Relaxed surfaces of LuCo2B2 (I4/mmm)

Miller indices refer to the conventional cell with roughly a = 3.5 Å, c = 9.1 Å. A slab's termination, or an adsorbate's site, needn't be the most stable one. Unless it was free, the lattice is the bulk crystal's, which may come from another functional.

A (001) slab (16 B, 16 Co and 8 Lu atoms), relaxed in r2SCAN:
40
Lattice="4.9472 0 0 0 4.9472 0 0 0 33.2651" pbc="T T F"
Lu 0 0 7.928
B 2.474 0 9.005
B 0 2.474 9.005
Co 1.263 1.263 9.901
Co 3.684 1.263 9.901
Co 1.263 3.684 9.901
Co 3.684 3.684 9.901
B 0 0 10.823
B 2.474 2.474 10.938
Lu 2.474 0 12.143
Lu 0 2.474 12.143
B 0 0 13.409
B 2.474 2.474 13.394
Co 1.238 1.238 14.379
Co 3.709 1.238 14.379
Co 1.238 3.709 14.379
Co 3.709 3.709 14.379
B 2.474 0 15.343
B 0 2.474 15.343
Lu 0 0 16.631
Lu 2.474 2.474 16.634
B 2.474 0 17.922
B 0 2.474 17.922
Co 1.236 1.236 18.886
Co 3.712 1.236 18.886
Co 1.236 3.712 18.886
Co 3.712 3.712 18.886
B 0 0 19.871
B 2.474 2.474 19.856
Lu 2.474 0 21.122
Lu 0 2.474 21.122
B 0 0 22.327
B 2.474 2.474 22.442
Co 1.21 1.21 23.364
Co 3.737 1.21 23.364
Co 1.21 3.737 23.364
Co 3.737 3.737 23.364
B 2.474 0 24.26
B 0 2.474 24.26
Lu 2.474 2.474 25.337

A (001) slab (8 B, 8 Co and 4 Lu atoms), relaxed in r2SCAN with the first 10 atoms held:
20
Lattice="3.4982 0 0 0 3.4982 0 0 0 31.9724" pbc="T T F"
B 1.749 1.749 12.126
Co 1.749 0 13.087
Co 0 1.749 13.087
B 0 0 14.047
Lu 1.749 1.749 15.34
B 0 0 16.633
Co 1.749 0 17.593
Co 0 1.749 17.593
B 1.749 1.749 18.553
Lu 0 0 19.846
B 0 0 7.866
Co 1.749 0 8.583
Co 0 1.749 8.583
B 1.749 1.749 9.489
Lu 0 0 10.842
B 1.749 1.749 21.173
Co 1.749 0 22.122
Co 0 1.749 22.122
B 0 0 23.182
Lu 1.749 1.749 24.224

A (103) slab (12 B, 12 Co and 6 Lu atoms), relaxed in r2SCAN:
30
Lattice="3.4982 0 0 -1.7491 6.9167 0 0 0 27.7751" pbc="T T F"
Co 1.749 1.591 7.8
B 0 6.582 8.169
Lu 1.749 4.283 8.254
B 0 2.274 8.535
Co 0 0.208 8.788
Co 0 5.711 9.896
B 0 3.669 10.187
Lu 1.749 1.584 10.481
B 1.749 6.333 10.644
Co 1.749 4.38 11.01
Co 0 3.062 12.148
B 0 1.107 12.592
Lu 0 5.86 12.756
B 1.749 3.678 12.865
Co 1.749 1.743 13.311
Co 0 0.429 14.464
B 1.749 5.412 14.91
Lu 0 3.23 15.02
B 1.749 1.066 15.183
Co 0 6.028 15.627
Co 1.749 4.709 16.765
B 1.749 2.757 17.131
Lu 0 0.589 17.294
B 0 5.421 17.588
Co 0 3.379 17.879
Co 1.749 1.965 18.987
B 0 6.816 19.24
Lu 1.749 4.807 19.521
B 0 2.508 19.606
Co 0 0.582 19.975

A (105) slab (28 B, 28 Co and 14 Lu atoms), relaxed in r2SCAN:
70
Lattice="6.9964 0 0 -1.7491 9.8382 0 0 0 26.4562" pbc="T T F"
Lu 0.001 0.223 7.879
B 1.751 2.341 8.185
B 5.245 2.332 8.181
Co 5.246 4.25 8.244
Co 1.751 4.261 8.255
Co 3.5 2.649 8.896
Co -0.001 2.693 8.887
B 3.496 4.703 9.13
B 0.004 4.757 9.122
Lu 1.751 6.782 9.245
Lu 5.241 6.714 9.288
Co 1.769 1.038 9.633
Co 5.227 1.036 9.634
B -0.024 8.866 9.598
B 3.522 8.865 9.597
Co 1.749 9.331 10.39
B 0 1.467 10.483
B 3.498 1.463 10.49
Co 5.247 9.319 10.461
Lu 1.751 3.605 10.859
Lu 5.246 3.602 10.859
B -0.001 5.71 11.034
B 3.5 5.707 11.046
Co -0.01 7.758 11.227
Co 3.508 7.756 11.227
Co 1.748 6.204 11.987
Co 5.248 6.205 12.002
B 1.749 8.193 12.054
B 5.248 8.207 12.144
Lu 1.758 0.502 12.432
Lu 5.238 0.499 12.432
B -0.001 2.647 12.801
B 3.5 2.652 12.827
Co -0.001 4.654 12.796
Co 3.499 4.652 12.801
B 1.747 5.095 13.629
Co 1.749 3.095 13.656
Co 5.248 3.093 13.66
B 5.249 5.1 13.655
Lu 0.009 7.248 14.024
Lu 3.489 7.245 14.024
B 5.247 9.378 14.312
B 1.75 9.392 14.402
Co -0.001 1.542 14.454
Co 3.499 1.543 14.469
Co -0.01 9.829 15.229
Co 3.508 9.828 15.229
B 1.748 2.04 15.41
B 5.249 2.037 15.422
Lu 0.001 4.145 15.597
Lu 3.497 4.142 15.598
B 1.749 6.284 15.966
B 5.247 6.28 15.974
Co 5.247 8.266 15.995
Co 1.749 8.254 16.066
Co 0.02 6.711 16.823
Co 3.478 6.709 16.823
B -0.024 8.72 16.859
B 3.522 8.719 16.858
Lu 0.006 1.033 17.168
Lu 3.496 0.965 17.211
B 1.751 3.044 17.326
B 5.244 2.99 17.335
Co 1.748 5.098 17.56
Co 5.248 5.054 17.569
Co 0.001 3.497 18.212
Co 3.496 3.486 18.201
B 0.002 5.415 18.275
B 3.496 5.406 18.272
Lu 5.247 7.524 18.577

A (116) slab (18 B, 18 Co and 9 Lu atoms), relaxed in r2SCAN:
45
Lattice="4.9472 0 0 0 8.6819 0 0 0 25.8693" pbc="T T F"
B 0 3.245 7.807
Lu 0 0.277 7.951
Co 1.245 4.711 7.966
Co 3.702 4.711 7.966
B 0 6.212 8.362
B 2.474 0.889 8.92
Co 1.267 2.471 9.036
Co 3.681 2.471 9.036
Lu 2.474 6.789 9.128
B 2.474 4.085 9.354
B 0 7.345 10.055
Co 1.234 0.313 10.353
Co 3.713 0.313 10.353
Lu 0 4.609 10.388
B 0 1.861 10.463
B 2.474 5.31 11.443
Lu 2.474 2.546 11.649
Co 1.233 6.895 11.633
Co 3.715 6.895 11.633
B 2.474 8.43 11.825
B 0 3.236 12.778
Lu 0 0.449 12.935
Co 1.239 4.79 12.935
Co 3.708 4.79 12.935
B 0 6.345 13.091
B 2.474 1.151 14.044
Co 1.233 2.685 14.236
Co 3.715 2.685 14.236
Lu 2.474 7.035 14.221
B 2.474 4.27 14.426
B 0 7.72 15.406
Co 1.234 0.586 15.517
Co 3.713 0.586 15.517
Lu 0 4.971 15.482
B 0 2.236 15.814
B 2.474 5.495 16.515
Lu 2.474 2.791 16.742
Co 1.267 7.109 16.834
Co 3.681 7.109 16.834
B 2.474 0.01 16.949
B 0 3.369 17.507
Lu 0 0.622 17.918
Co 1.245 4.87 17.903
Co 3.702 4.87 17.903
B 0 6.335 18.062
